Relaxed structures: Zn3Sn on amorphous HfO2

The learned potential PET-MAD made the oxide and the electrode by melting and quenching. DFT then relaxed the atoms toward forces of 0.1 eV/Å.

A periodic stack of oxide and electrode (Hf42O84Sn17Zn50), relaxed in r2SCAN:
193
Lattice="10.5 0 0 0 10.5 0 0 0 27.1253" pbc="T T T"
Hf 5.929 3.576 0.038
Hf 2.084 4.329 0.106
Hf 0.915 1.036 0.272
O 7.684 4.901 0.533
Hf 10.185 8.191 0.622
Hf 7.626 0.758 0.732
O 9.52 1.524 0.914
O 5.679 1.686 0.944
O 10.387 4.422 1.062
O 1.052 9.703 1.138
O 8.802 9.492 1.327
O 1.286 7.271 1.551
O 6.659 6.951 1.756
O 3.78 9.129 1.828
O 5.455 4.294 1.921
O 2.267 4.943 1.923
O 6.451 9.83 1.864
O 1.266 2.065 2.016
O 9.376 7.015 2.103
O 7.637 2.795 2.183
Hf 9.676 2.811 2.577
Hf 7.242 5.085 2.637
Hf 0.562 5.667 2.704
Hf 7.849 8.319 2.773
Hf 2.033 8.736 2.783
Hf 5.409 2.526 2.936
O 3.857 1.036 2.984
Hf 5.086 9.914 3.324
O 9.151 4.663 3.411
Hf 2.156 1.932 3.781
O 1.273 10.35 3.774
O 9.171 1.559 4.037
O 0.894 3.665 3.969
O 6.223 1.064 4.09
O 1.115 7.288 4.083
O 3.841 3.169 4.188
O 7.527 6.453 4.157
O 3.638 8.725 4.329
O 6.48 8.821 4.315
O 9.088 9.006 4.335
O 6.541 3.816 4.393
Hf 10.182 0.115 5.055
Hf 7.423 2.065 5.462
O 1.049 1.648 5.563
Hf 8.441 5.364 5.568
O 4.631 5.926 5.59
O 10.495 5.47 5.825
Hf 4.499 3.985 5.882
O 8.899 3.375 6.02
Hf 0.507 7.447 5.985
Hf 4.072 7.721 5.993
Hf 7.634 8.831 5.994
Hf 0.711 3.58 6.141
O 8.185 0.278 6.162
O 8.819 7.231 6.399
O 2.627 3.872 6.506
O 5.782 2.483 6.593
O 0.133 9.36 6.581
O 2.29 7.382 6.752
O 5.746 8.56 6.79
Sn 2.949 10.316 8.33
Sn 6.945 5.062 8.372
Zn 5.689 2.609 8.618
Zn 5.694 9.282 8.648
Zn 0.216 9.801 8.576
Sn 10.492 3.579 9.182
Sn 8.26 9.042 9.423
Zn 9.258 1.146 9.55
Zn 6.521 0.747 10.006
Zn 1.319 1.242 9.964
Zn 7.734 3.025 10.135
Sn 5.691 6.861 10.186
Zn 3.976 1.586 10.268
Zn 10.309 7.203 10.349
Zn 1.664 8.722 10.327
Zn 4.718 4.112 10.419
Zn 8.89 5.243 10.494
Zn 4.1 9.162 10.48
Zn 2.29 3.478 10.627
Sn 2.588 6.14 10.633
Zn 8.009 7.38 11.642
Zn 6.726 4.879 11.959
Zn 2.471 10.415 12.113
Sn 8.004 10.23 12.247
Zn 6.195 2.287 12.393
Sn 0.044 1.242 12.462
Zn 4.361 7.731 12.502
Zn 0.335 8.675 12.516
Zn 5.099 10.429 12.473
Zn 8.616 3.177 12.738
Sn 0.807 4.391 12.931
Zn 3.645 1.933 13.137
Zn 8.906 5.627 13.304
Zn 4.707 4.1 13.567
Zn 2.974 5.97 13.695
Zn 6.364 8.623 13.784
Zn 5.652 6.299 14.106
Zn 8.779 7.997 14.087
Zn 0.563 6.872 14.474
Sn 2.791 8.71 14.522
Zn 1.765 0.914 14.609
Zn 7.146 4.315 14.708
Zn 7.602 1.842 14.768
Zn 2.508 3.458 14.889
Zn 0.108 9.444 15.071
Sn 5.304 0.269 15.386
Zn 7.973 9.904 15.612
Zn 9.873 1.289 15.664
Zn 8.884 5.984 15.914
Zn 6.594 7.588 16.134
Zn 2.196 5.731 16.216
Sn 10.473 3.868 16.268
Zn 3.287 1.69 16.655
Zn 4.686 6.066 16.763
Sn 6.004 3.11 16.904
Zn 1.449 0.189 17.305
Sn 0.844 7.858 17.386
Sn 3.857 8.758 17.357
Zn 3.44 4.01 17.48
Zn 7.052 5.54 17.65
Zn 8.684 7.649 17.724
Zn 9.509 10.066 17.738
Sn 6.775 9.414 18.218
Sn 9.842 2.189 18.556
Zn 1.458 5.099 18.639
Zn 7.21 1.505 18.71
Zn 2.043 2.446 18.807
O 6.968 5.443 19.645
O 0.408 5.863 20.187
O 2.699 1.658 20.59
O 6.525 1.799 20.644
Hf 6.865 7.117 20.735
O 4.912 7.205 20.845
O 8.811 3.757 21.033
Hf 6.794 3.87 21.074
O 1.989 8.354 21.127
O 10.346 9.775 21.132
Hf 1.78 10.45 21.23
O 4.775 3.802 21.314
Hf 0.085 4.267 21.419
Hf 0.184 7.47 21.397
O 8.734 7.695 21.353
O 6.814 9.372 21.369
O 3.889 9.914 21.395
Hf 5.569 0.5 21.785
Hf 3.185 3.008 22.024
O 2.164 4.771 22.109
Hf 3.757 8.018 22.095
O 0.782 2.524 22.234
O 6.816 5.724 22.245
Hf 8.637 9.641 22.36
O 10.477 5.845 22.871
O 4.323 1.637 23.091
O 7.051 3.289 23.101
O 1.74 0.131 23.212
O -0.001 8.358 23.323
O 6.777 0.297 23.408
O 9.254 0.806 23.422
O 2.45 7.331 23.747
O 4.262 5.552 23.819
O 4.717 8.648 23.751
Hf 6.243 5.019 24.048
Hf 1.907 5.325 24.022
O 8.143 8.526 23.963
Hf 0.46 1.797 24.095
O 2.423 3.138 24.209
Hf 7.674 1.895 24.461
O 9.42 2.968 24.598
Hf 9.46 6.968 24.632
Hf 1.431 9.101 24.626
O 6.288 7.054 24.781
Hf 6.414 9.229 24.822
O 5.687 3.037 25.11
O 8.089 5.318 25.11
Hf 3.962 2.004 25.164
Hf 4.179 7.042 25.25
O 0.217 5.304 25.382
O 0.51 0.218 25.515
O 5.009 0.273 25.497
O 0.366 7.914 25.805
O 2.976 8.697 25.947
O 7.557 0.113 25.978
O 2.701 5.754 25.961
O 0.797 2.839 26.331
O 5.403 5.407 26.288
Hf 9.35 4.072 26.356
O 7.735 2.639 26.458
O 8.617 7.502 26.475
O 5.484 8.361 26.591
O 2.857 0.907 26.671
O 3.771 3.312 26.853
Hf 6.878 6.663 26.884
Hf 4.096 9.869 27.081

A periodic stack of oxide and electrode (Hf42O84Sn17Zn50), relaxed in r2SCAN:
193
Lattice="10.5 0 0 0 10.5 0 0 0 27.2316" pbc="T T T"
O 7.022 1.086 0.076
O 9.736 0.34 0.237
Hf 2.888 2.059 0.321
O 8.623 3.55 0.513
O 1.64 6.029 0.493
Hf 5.958 7.167 0.546
Hf 6.656 3.01 0.687
Hf 5.441 10.488 0.682
O 4.301 8.772 0.942
O 4.143 6.361 1.016
O 1.401 8.634 0.989
O 6.936 8.975 1.133
O 9.729 5.676 1.236
O 4.787 1.962 1.384
O 9.476 8.451 1.433
O 2.216 0.674 1.695
Hf 0.023 3.797 1.651
Hf 0.178 10.192 1.864
O 2.092 3.265 1.98
O 7.23 6.472 1.999
Hf 3.69 4.697 2.107
Hf 0.463 7.052 2.092
O 5.649 4.225 2.216
O 10.392 1.868 2.399
O 7.242 2.347 2.614
O 5.459 0.001 2.719
Hf 7.874 8.357 2.946
O 8.831 10.32 2.946
O 0.853 5.217 3.152
O 2.322 7.756 3.248
Hf 3.995 9.12 3.289
Hf 2.062 1.71 3.51
Hf 7.225 4.863 3.482
Hf 5.483 1.897 3.582
O 5.633 8.061 3.582
O 9.064 3.879 3.663
O 9.563 7.396 3.705
Hf 8.813 1.635 3.803
O 3.719 3.028 3.787
O 3.696 5.608 3.845
O 0.985 10.356 3.853
O 3.683 0.534 4.325
O 6.023 3.858 4.739
O 7.315 6.408 4.689
O 0.832 2.563 4.806
O 6.971 1.196 4.893
Hf 0.352 4.458 4.951
O 7.694 8.894 4.958
Hf 2.618 6.943 5.118
O 3.8 8.583 5.299
Hf 4.154 4.235 5.482
O 9.405 0.793 5.576
O 0.812 7.862 5.636
Hf 5.842 7.704 5.68
O 2.121 4.996 5.769
Hf 9.038 7.263 5.794
Hf 0.501 9.89 5.761
O 9.664 5.447 6.138
O 4.563 6.176 6.131
O 4.193 2.353 6.339
Hf 7.689 10.385 6.322
Hf 3.969 0.412 6.457
O 5.724 9.753 6.494
O 2.038 0.101 6.661
O 9.371 9.111 6.875
O 7.33 7.314 7.063
Sn 1.907 7.796 8.873
Sn 6.837 1.725 9.031
Zn 9.677 8.814 8.962
Sn 9.097 3.864 9.138
Sn 7.619 6.906 9.249
Sn 1.325 2.355 9.493
Sn 4.383 0.08 9.63
Zn 9.288 0.74 9.78
Zn 10.287 6.416 9.822
Sn 4.777 7.589 9.816
Zn 1.077 10.24 9.93
Zn 7.127 9.602 9.958
Zn 6.764 4.386 10.537
Zn 4.868 2.62 10.977
Zn 4.427 5.135 10.982
Zn 2.021 6.207 11.115
Zn 0.054 4.4 11.433
Zn 2.63 8.8 11.365
Zn 2.512 3.689 11.599
Zn 2.741 1.016 11.677
Sn 8.464 2.4 11.908
Sn 9.151 9.138 11.942
Sn 8.751 6.296 12.631
Zn 0.898 10.189 12.892
Zn 0.621 2.346 12.961
Sn 4.961 7.389 12.952
Zn 1.037 7.537 13.163
Zn 4.829 1.064 13.292
Zn 6.4 4.949 13.269
Sn 6.738 9.808 13.499
Zn 2.835 5.734 13.578
Zn 3.322 9.53 13.652
Zn 0.36 4.83 13.964
Zn 6.804 2.507 14.075
Sn 4.157 3.495 14.224
Zn 2.362 1.315 14.502
Sn 9.348 0.248 14.91
Zn 7.025 7.027 14.898
Zn 9.623 7.239 15.059
Zn 1.179 9.045 15.232
Zn 0.483 2.74 15.525
Zn 3.777 7.578 15.541
Zn 1.525 6.372 15.744
Zn 6.781 4.635 16.017
Zn 6.032 9.046 16.1
Zn 8.391 2.647 16.157
Zn 3.546 10.105 16.168
Zn 9.875 4.862 16.457
Zn 1.218 0.677 16.883
Zn 3.467 2.124 16.982
Zn 4.398 4.391 17.043
Zn 9.776 8.709 17.071
Zn 5.64 6.576 17.246
Zn 8.259 6.635 17.324
Zn 6.06 2.538 17.361
Zn 1.933 4.175 17.38
Sn 7.987 0.332 17.72
Zn 1.798 8.52 17.695
Zn 3.106 6.37 17.781
Zn 5.334 0.268 17.865
Zn 0.399 6.404 18.216
Sn 10.331 2.755 18.288
Zn 7.877 4.234 18.295
Zn 4.342 8.495 18.296
Zn 6.926 8.384 18.581
Zn 2.922 0.106 18.702
Sn 0.017 10.175 19.212
O 10.45 6.481 20.181
O 7.404 4.633 20.264
O 2.882 1.119 20.378
O 7.579 8.175 20.598
Hf 8.405 6.362 20.659
Hf 1.36 2.339 20.991
O 1.864 4.258 21.216
O 5.547 10.261 21.176
O 10.116 2.135 21.744
O 4.752 3.056 21.776
Hf 4.201 0.953 21.884
Hf 1.026 6.073 21.884
Hf 6.452 4.194 22.013
Hf 6.981 9.334 22.171
O 6.973 6.105 22.308
O 9.022 10.018 22.306
O 9.531 5.855 22.356
O 3.064 6.197 22.483
O 2.426 2.127 22.758
O 7.935 3.297 22.903
Hf 3.23 4.097 22.897
O 3.089 9.803 22.868
O 1.077 7.834 23.038
Hf 8.938 1.387 23.137
O 6.967 0.733 23.19
O 5.333 8.162 23.247
Hf 3.282 7.901 23.624
O 1.046 4.834 23.674
O 5.168 4.824 23.666
O 8.032 8.231 23.726
Hf 10.055 8.959 23.775
Hf 9.406 4.576 23.901
O 4.585 1.128 23.952
O 0.413 0.29 24.179
Hf 6.656 6.911 24.237
O 9.821 2.74 24.536
Hf 2.864 0.361 24.644
O 3.102 3.804 24.881
O 7.759 5.262 24.86
Hf 6.281 0.971 25.133
O 8.495 0.577 25.192
O 2.629 6.556 25.351
O 2.984 8.999 25.397
Hf 4.922 4.594 25.69
O 10.107 5.337 25.708
O 9.855 8.656 25.678
O 6.033 2.916 25.833
Hf 1.595 4.918 25.844
O 5.228 6.7 25.757
Hf 10.347 1.435 25.914
O 6.311 9.627 25.949
O 1.778 1.079 26.168
O 4.216 0.812 26.418
O 7.663 7.347 26.497
Hf 8.333 9.401 26.721
Hf 8.467 5.515 26.892
O 0.804 3.191 27.01
Hf 2.804 7.679 27.146
O 3.6 4.005 27.225
O 6.44 5.013 27.175

A periodic stack of oxide and electrode (Hf42O84Sn17Zn50), relaxed in r2SCAN:
193
Lattice="10.5 0 0 0 10.5 0 0 0 26.8889" pbc="T T T"
O 5.425 3.816 0.115
Hf 0.939 4.268 0.084
O 0.716 9.256 0.12
O 6.821 5.799 0.443
O 9.341 7.462 0.504
O 9.405 0.642 0.627
Hf 1.135 0.686 0.56
Hf 4.659 5.752 0.621
O 3.115 7.465 0.616
O 7.393 9.291 0.577
Hf 7.76 4.027 0.958
Hf 0.994 7.375 0.973
Hf 3.798 2.854 1.116
O 5.481 1.369 1.204
Hf 7.494 7.486 1.342
O 1.82 3.143 1.691
O 9.644 3.387 1.848
O 0.753 5.539 1.831
O 2.435 9.998 1.848
Hf 4.119 8.964 1.92
O 5.478 7.321 2.101
O 4.2 4.683 2.257
O 0.639 0.88 2.529
Hf 9.188 1.342 2.586
O 7.456 2.66 2.572
O 0.251 8.226 2.716
O 7.296 5.243 2.865
O 4.035 2.289 3.077
O 7.649 0.175 3.152
Hf 5.901 1.45 3.241
Hf 0.674 3.983 3.278
O 8.052 7.776 3.259
O 4.918 10.139 3.285
Hf 1.306 9.733 3.636
O 3.139 8.323 3.689
Hf 3.754 4.042 4.194
O 2.089 5.329 4.185
Hf 6.29 6.622 4.17
O 9.648 2.623 4.274
O 9.74 5.178 4.284
Hf 9.856 7.177 4.288
Hf 7.976 3.972 4.369
O 9.856 0.04 4.53
O 1.926 2.891 4.571
O 5.916 3.211 4.562
O 4.533 5.92 4.765
Hf 7.82 9.566 4.924
O 2.531 0.148 4.991
O 6.107 8.444 5.038
O 1.002 8.025 5.103
O 6.171 0.636 5.234
Hf 2.75 7.026 5.207
Hf 4.441 9.778 5.338
O 7.28 5.53 5.516
O 8.833 8.027 5.661
Hf 9.504 1.496 6.021
Hf 2.493 1.793 6.143
O 3.949 3.25 6.135
O 7.891 2.774 6.154
O 3.753 8.275 6.381
Hf 5.76 2.295 6.452
O 8.281 0.065 6.652
O 4.261 0.825 6.768
O 0.696 1.714 7.018
Zn 7.308 5.433 7.499
Sn 1.688 6.012 8.131
Sn 0.008 8.464 8.572
Zn 7.903 10.245 8.552
Sn 5.414 4.196 8.898
Zn 9.512 5.783 8.949
Sn 7.228 7.691 8.974
Sn 4.144 7.361 9.135
Zn 0.79 1.394 9.283
Zn 9.272 3.385 9.434
Zn 6.872 2.012 9.555
Sn 2.655 9.997 9.642
Sn 1.577 3.815 10.216
Zn 9.072 1.014 10.275
Zn 7.45 5.01 10.581
Zn 1.482 6.972 10.689
Zn 9.288 7.435 10.977
Zn 0.181 9.672 11.145
Zn 7.083 10.033 11.068
Zn 4.189 3.944 11.173
Sn 4.666 1.01 11.286
Zn 10.072 5.087 11.724
Zn 8.304 2.964 11.799
Zn 6.813 7.396 11.769
Sn 4.156 6.627 12.078
Zn 2.534 8.919 12.273
Zn 5.198 9.132 12.616
Zn 9.301 0.93 12.826
Zn 2.954 2.472 12.87
Zn 0.421 2.999 12.879
Zn 8.645 9.07 12.887
Zn 1.276 0.57 12.971
Zn 0.536 7.468 13.006
Zn 6.563 5.282 13.402
Zn 8.693 6.531 13.452
Sn 6.334 2.323 13.678
Zn 4.308 4.409 13.764
Zn 3.592 0.079 13.957
Zn 8.708 3.96 14.065
Zn 2.682 6.403 14.432
Zn 0.264 5.469 14.539
Zn 2.121 3.819 14.815
Zn 1.702 8.909 14.802
Zn 8.184 0.161 14.949
Zn 9.56 8.299 15.168
Sn 5.629 9.071 15.289
Zn 3.989 2.066 15.498
Sn 10.353 2.258 15.602
Zn 7.374 6.906 15.626
Zn 5.058 5.91 15.675
Zn 2.245 0.404 16.335
Zn 6.362 1.211 16.587
Zn 7.878 3.36 16.551
Zn 9.487 6.099 16.814
Zn 1.333 5.323 16.939
Sn 3.194 7.624 16.934
Zn 5.418 3.508 16.956
Zn 7.962 9.148 17.117
Zn 2.205 2.894 17.26
Sn 0.468 8.788 17.353
Zn 8.699 1.04 17.602
Zn 3.642 5.046 17.873
Sn 6.771 5.63 17.955
Zn 4.248 1.357 18.195
Sn 5.434 9.347 18.164
Zn 0.608 0.923 18.276
Sn 9.973 3.553 18.339
O 1.351 0.234 19.974
O 3.562 5.201 19.997
O 4.194 1.64 20.228
O 0.602 6.731 20.252
Hf 1.625 5.008 20.355
O 9.173 8.613 20.443
Hf 0.713 8.888 20.668
O 1.51 3.023 20.986
Hf 5.248 5.654 21.046
O 4.899 7.652 21.088
O 7.854 1.338 21.167
O 6.226 3.75 21.207
Hf 2.492 1.259 21.268
Hf 5.917 1.7 21.559
O 9.739 4.59 21.561
O 6.149 10.098 21.637
Hf 9.344 6.729 21.711
Hf 8.303 9.917 21.696
O 7.253 5.981 21.822
O 2.43 9.508 21.902
Hf 4.492 9.176 22.201
O 10.265 10.174 22.265
O 1.966 5.132 22.378
O 0.388 7.783 22.428
Hf 7.862 4.051 22.553
O 4.155 0.921 22.681
O 7.92 8.218 22.753
Hf 0.662 3.551 22.909
O 4.664 5.729 22.917
O 1.735 1.801 23.219
O 6.691 2.434 23.335
O 9.109 5.842 23.562
O 9.352 2.915 23.691
Hf 6.642 6.927 23.766
Hf 0.913 9.243 23.786
O 5.17 8.462 23.945
O 6.888 4.843 24.239
Hf 3.012 5.404 24.197
O 2.395 7.381 24.322
O 3.982 3.445 24.404
Hf 3.263 1.45 24.566
O 1.309 4.262 24.669
O 2.745 9.935 24.709
O 10.095 8.188 24.854
O 10.475 0.206 25.04
Hf 5.882 3.264 25.013
O 5.205 1.262 25.218
O 7.922 0.167 25.279
Hf 9.245 1.82 25.386
Hf 9.371 6.329 25.445
O 7.628 7.432 25.405
O 4.613 6.385 25.497
Hf 3.762 8.271 25.479
O 0.788 6.238 26.23
Hf 9.206 9.36 26.25
O 0.38 2.386 26.388
O 7.493 2.495 26.361
O 9.217 4.588 26.5
Hf 6.305 0.347 26.597
O 2.87 1.539 26.631
O 2.996 4.607 26.779
O 4.807 9.431 26.872

A periodic stack of oxide and electrode (Hf42O84Sn17Zn50), relaxed in r2SCAN:
193
Lattice="10.5 0 0 0 10.5 0 0 0 27.0082" pbc="T T T"
Hf 0.317 1.847 0.114
Hf 5.61 2.054 0.118
Hf 8.292 5.02 0.066
Hf 3.217 9.505 0.056
Hf 8.515 9.694 0.296
Hf 5.57 7.015 0.378
O 1.84 0.601 0.64
O 9.903 8.227 0.809
O 4.429 0.541 0.97
O 1.407 5.524 1.046
O 6.882 8.784 1.023
O 7.103 1.041 1.259
O 1.984 8.249 1.265
O 5.14 3.297 1.548
O 3.928 5.934 1.488
O 6.961 5.876 1.477
O 4.431 8.526 1.532
O 9.475 5.171 1.665
O 2.565 3.313 1.775
O 9.584 0.002 1.879
O 10.355 2.585 1.892
Hf 5.8 10.018 2.394
Hf 2.752 1.19 2.518
Hf 0.72 4.372 2.551
Hf 8.51 1.681 2.723
Hf 0.136 8.747 2.717
Hf 4.159 4.302 2.943
O 7.673 3.462 2.998
Hf 3.447 7.463 2.992
Hf 8.099 5.457 3.214
O 9.118 7.403 3.304
O 1.59 10.215 3.272
O 4.276 0.426 3.541
O 1.383 7.234 3.514
O 7.323 0.294 3.714
O 4.827 6.021 3.77
O 5.345 8.682 3.849
O 2.289 4.826 3.879
O 2.007 2.115 4.139
O 9.848 4.545 4.137
O 9.534 1.588 4.562
O 4.586 3.283 4.624
O 9.998 9.472 4.62
O 7.368 6.337 4.933
O 3.278 7.807 5.019
Hf 0.937 0.463 5.154
Hf 8.838 7.793 5.278
Hf 1.672 6.435 5.469
Hf 4.466 9.629 5.456
Hf 7.883 0.509 5.652
Hf 9.838 3.332 5.834
Hf 2.584 3.44 5.762
Hf 5.198 6.305 5.767
O 5.844 0.642 6.007
O 10.391 7.055 6.09
O 2.636 10.339 6.053
O 7.769 2.507 6.167
O 0.968 4.609 6.157
O 3.384 5.416 6.176
O 0.909 2.184 6.324
Hf 5.688 2.868 6.265
O 7.789 9.14 6.346
O 5.279 8.133 6.622
O 5.962 4.744 6.7
O 3.872 2.667 7.105
Zn 6.628 8.694 7.961
Sn 10.143 0.059 8.232
Zn 2.568 10.357 8.25
Sn 9.405 4.126 8.6
Sn 1.581 7.753 8.592
Zn 3.795 1.962 9.093
Sn 7.885 6.494 9.161
Zn 4.987 10.241 9.276
Zn 1.317 1.45 9.82
Zn 9.636 8.441 9.797
Zn 0.666 5.579 9.936
Zn 7.546 10.075 9.943
Zn 6.274 1.704 10.027
Zn 8.864 1.685 9.981
Zn 2.376 3.653 10.217
Zn 5.641 7.918 10.191
Sn 3.61 6.087 10.273
Zn 7.533 3.779 10.489
Zn 3.141 9.053 10.48
Zn 4.982 3.746 10.586
Zn 10.44 3.302 11.049
Zn 6.495 5.842 11.42
Zn 9.338 6.635 11.601
Zn 1.28 7.638 11.598
Zn 5.213 9.807 11.862
Zn 7.679 8.575 11.977
Sn 1.325 0.282 12.284
Zn 8.952 0.486 12.42
Zn 0.749 5.138 12.63
Zn 8.588 4.457 12.755
Sn 5.221 1.808 12.924
Zn 3.209 5.79 13.06
Zn 3.165 8.579 13.104
Zn 10.071 8.724 13.267
Sn 2.558 2.966 13.351
Zn 5.592 7.616 13.358
Zn 10.377 2.532 13.568
Zn 7.963 6.74 13.875
Sn 5.702 4.842 14.004
Sn 7.767 2.286 14.142
Zn 1.358 7.163 14.291
Zn 4.92 9.848 14.468
Sn 7.687 9.464 14.776
Zn 2.337 10.383 14.756
Sn 9.962 5.331 15.08
Zn 3.823 6.946 15.238
Zn 4.059 1.683 15.484
Zn 3.304 4.279 15.949
Sn 0.353 9.138 16.26
Sn 0.65 2.514 16.364
Zn 6.752 1.408 16.475
Zn 8 7.146 16.633
Zn 1.317 6.647 17.01
Sn 6.271 5.104 17.051
Zn 2.49 0.487 17.22
Zn 9.244 0.671 17.157
Zn 5.569 7.795 17.207
Zn 3.111 8.533 17.209
Zn 4.993 10.204 17.193
Zn 8.387 3.225 17.255
Zn 3.768 6.088 17.704
Zn 7.478 9.417 17.712
Sn 4.721 2.674 17.8
Zn 9.573 5.342 17.761
Zn 9.6 7.834 18.348
Sn 1.704 4.363 18.394
Zn 7.41 1.368 18.87
O 1.725 0.663 19.057
O 0.011 8.177 20.058
Hf 2.875 1.998 20.155
O 2.924 9.059 20.506
Hf 1.09 9.863 20.469
O 4.453 0.857 20.697
O 7.232 1.269 20.779
O 6.68 8.91 20.886
O 3.903 3.517 21.078
O 6.597 3.889 21.183
O 8.61 6.054 21.158
O 9.858 0.243 21.258
O 9.738 3.151 21.272
Hf 4.644 9.389 21.286
O 4.952 6.967 21.392
O 1.716 1.175 21.587
Hf 3.634 5.435 21.672
O 1.772 6.052 21.709
Hf 0.017 7.054 21.777
Hf 5.626 2.238 21.881
Hf 6.938 7.161 21.851
Hf 7.995 10.268 21.884
Hf 8.282 4.248 22.048
Hf 10.476 1.859 22.528
O 0.973 8.744 22.512
O 8.723 8.203 22.576
O 6.074 0.187 22.755
O 3.871 9.238 23.155
O 4.138 1.992 23.251
O 8.728 0.937 23.437
O 7.229 5.679 23.398
O 1.398 3.317 23.536
O 4.332 5.041 23.453
O 10.049 6.071 23.573
O 6.664 3.042 23.668
O 6.502 8.166 23.738
O 9.283 3.401 23.785
Hf 2.027 9.522 23.983
O 1.167 0.789 24.235
Hf 8.407 7.248 24.499
Hf 5.439 9.774 24.493
Hf 2.802 2.12 24.559
Hf 5.834 4.748 24.664
Hf 0.31 4.505 24.776
Hf 8.103 2.12 24.961
O 3.503 0.147 25.277
O 6.465 0.793 25.545
O 8.672 8.848 25.519
O 1.837 5.674 25.618
O 1.78 8.543 25.696
O 4.163 3.023 25.917
O 7.055 6.29 25.891
O 9.651 6.147 26.02
O 1.579 3.118 26.142
O 4.811 8.516 26.066
O 9.552 3.499 26.249
O 4.671 5.577 26.184
O 9.249 0.931 26.307
O 6.952 3.524 26.261
Hf 3.018 4.601 26.94
Hf 0.85 7.114 26.907
